Relaxed surfaces of HfMo2 (Fd-3m)

Miller indices refer to the conventional cell with roughly a = 7.5 Å. A slab's termination, or an adsorbate's site, needn't be the most stable one. Unless it was free, the lattice is the bulk crystal's, which may come from another functional.

A (311) slab (16 Hf and 32 Mo atoms), relaxed in RPBE:
48
Lattice="9.329 0 0 3.1097 10.3136 0 0 0 24.1866" pbc="T T F"
Mo 5.428 5.378 7.731
Hf 8.61 1.633 8.524
Hf 10.118 6.794 8.505
Mo 2.287 2.001 8.725
Mo 3.14 4.699 8.722
Mo 7.641 4.727 8.659
Mo 3.92 7.218 8.707
Mo 4.692 10.003 8.707
Mo 9.306 9.846 8.797
Hf 5.446 2.657 9.062
Hf 6.953 7.668 9.054
Mo 10.099 3.996 9.725
Mo 11.725 9.121 9.724
Hf 3.871 0.24 10.673
Hf 5.423 5.394 10.709
Mo 7.008 0.709 10.918
Mo 7.791 3.284 10.935
Mo 8.566 5.852 10.937
Mo 9.335 8.427 10.918
Mo 3.095 3.265 10.964
Mo 4.669 8.456 10.965
Hf 2.331 6.332 11.233
Hf 0.788 1.168 11.265
Mo 5.445 2.593 12.104
Mo 6.994 7.72 12.083
Hf 11.65 9.145 12.921
Hf 10.108 3.982 12.953
Mo 7.77 1.858 13.221
Mo 3.873 4.461 13.25
Mo 9.343 7.048 13.223
Mo 3.103 1.886 13.268
Mo 4.648 7.03 13.252
Mo 5.431 9.605 13.268
Hf 7.016 4.92 13.477
Hf 8.568 10.073 13.514
Mo 0.714 1.192 14.463
Mo 2.34 6.317 14.462
Hf 5.485 2.646 15.133
Hf 6.993 7.656 15.125
Mo 3.133 0.468 15.39
Mo 7.747 0.311 15.479
Mo 8.519 3.096 15.479
Mo 4.797 5.586 15.527
Mo 9.298 5.614 15.465
Mo 10.151 8.313 15.461
Hf 2.32 3.52 15.681
Hf 3.829 8.681 15.663
Mo 7.011 4.936 16.455

A (311) slab with H added as an adsorbate (1 H, 16 Hf and 32 Mo atoms), relaxed in RPBE with the first 33 atoms held:
49
Lattice="9.329 0 0 3.1097 10.3136 0 0 0 24.1866" pbc="T T F"
Mo 5.428 5.378 6.481
Hf 8.61 1.633 7.274
Hf 10.118 6.794 7.255
Mo 7.641 4.727 7.409
Mo 2.287 2.001 7.475
Mo 3.14 4.699 7.472
Mo 3.92 7.218 7.457
Mo 9.306 9.846 7.547
Mo 4.692 10.003 7.457
Hf 5.446 2.657 7.812
Hf 6.953 7.668 7.804
Mo 10.099 3.996 8.475
Mo 11.725 9.121 8.474
Hf 3.871 0.24 9.423
Hf 5.423 5.394 9.459
Mo 7.008 0.709 9.668
Mo 3.095 3.265 9.714
Mo 7.791 3.284 9.685
Mo 8.566 5.852 9.687
Mo 9.335 8.427 9.668
Mo 4.669 8.456 9.715
Hf 0.788 1.168 10.015
Hf 2.331 6.332 9.983
Mo 6.994 7.72 10.833
Mo 5.445 2.593 10.854
Hf 10.108 3.982 11.703
Hf 11.65 9.145 11.671
Mo 3.103 1.886 12.018
Mo 7.77 1.858 11.971
Mo 3.873 4.461 12
Mo 4.648 7.03 12.002
Mo 9.343 7.048 11.973
Mo 5.431 9.605 12.018
Hf 7.012 4.927 12.23
Hf 8.556 10.081 12.268
Mo 0.736 1.17 13.219
Mo 2.346 6.307 13.222
Hf 5.468 2.647 13.911
Hf 6.984 7.69 13.874
Mo 7.764 0.301 14.212
Mo 3.126 0.469 14.24
Mo 8.535 3.094 14.193
Mo 9.287 5.608 14.219
Mo 10.152 8.306 14.204
Mo 4.805 5.61 14.28
Hf 2.33 3.475 14.43
Hf 3.86 8.671 14.421
H 3.81 2.069 15.176
Mo 7.011 4.982 15.192

A (311) slab with H added as an adsorbate (1 H, 16 Hf and 32 Mo atoms), relaxed in RPBE with the first 33 atoms held:
49
Lattice="9.329 0 0 3.1097 10.3136 0 0 0 24.1866" pbc="T T F"
Mo 5.428 5.378 6.481
Hf 8.61 1.633 7.274
Hf 10.118 6.794 7.255
Mo 7.641 4.727 7.409
Mo 2.287 2.001 7.475
Mo 3.14 4.699 7.472
Mo 3.92 7.218 7.457
Mo 9.306 9.846 7.547
Mo 4.692 10.003 7.457
Hf 5.446 2.657 7.812
Hf 6.953 7.668 7.804
Mo 10.099 3.996 8.475
Mo 11.725 9.121 8.474
Hf 3.871 0.24 9.423
Hf 5.423 5.394 9.459
Mo 7.008 0.709 9.668
Mo 3.095 3.265 9.714
Mo 7.791 3.284 9.685
Mo 8.566 5.852 9.687
Mo 9.335 8.427 9.668
Mo 4.669 8.456 9.715
Hf 0.788 1.168 10.015
Hf 2.331 6.332 9.983
Mo 6.994 7.72 10.833
Mo 5.445 2.593 10.854
Hf 10.108 3.982 11.703
Hf 11.65 9.145 11.671
Mo 3.103 1.886 12.018
Mo 7.77 1.858 11.971
Mo 3.873 4.461 12
Mo 4.648 7.03 12.002
Mo 9.343 7.048 11.973
Mo 5.431 9.605 12.018
Hf 7.017 4.917 12.235
Hf 8.576 10.081 12.264
Mo 0.708 1.187 13.214
Mo 2.328 6.31 13.224
Hf 5.504 2.642 13.9
Hf 6.984 7.685 13.856
Mo 3.134 0.497 14.141
Mo 7.749 0.294 14.23
Mo 9.242 5.588 14.243
Mo 10.147 8.293 14.219
Mo 8.553 3.058 14.251
Mo 4.796 5.589 14.276
Hf 2.308 3.512 14.436
Hf 3.813 8.67 14.411
H 7.186 2 15.207
Mo 7.018 5.098 15.221
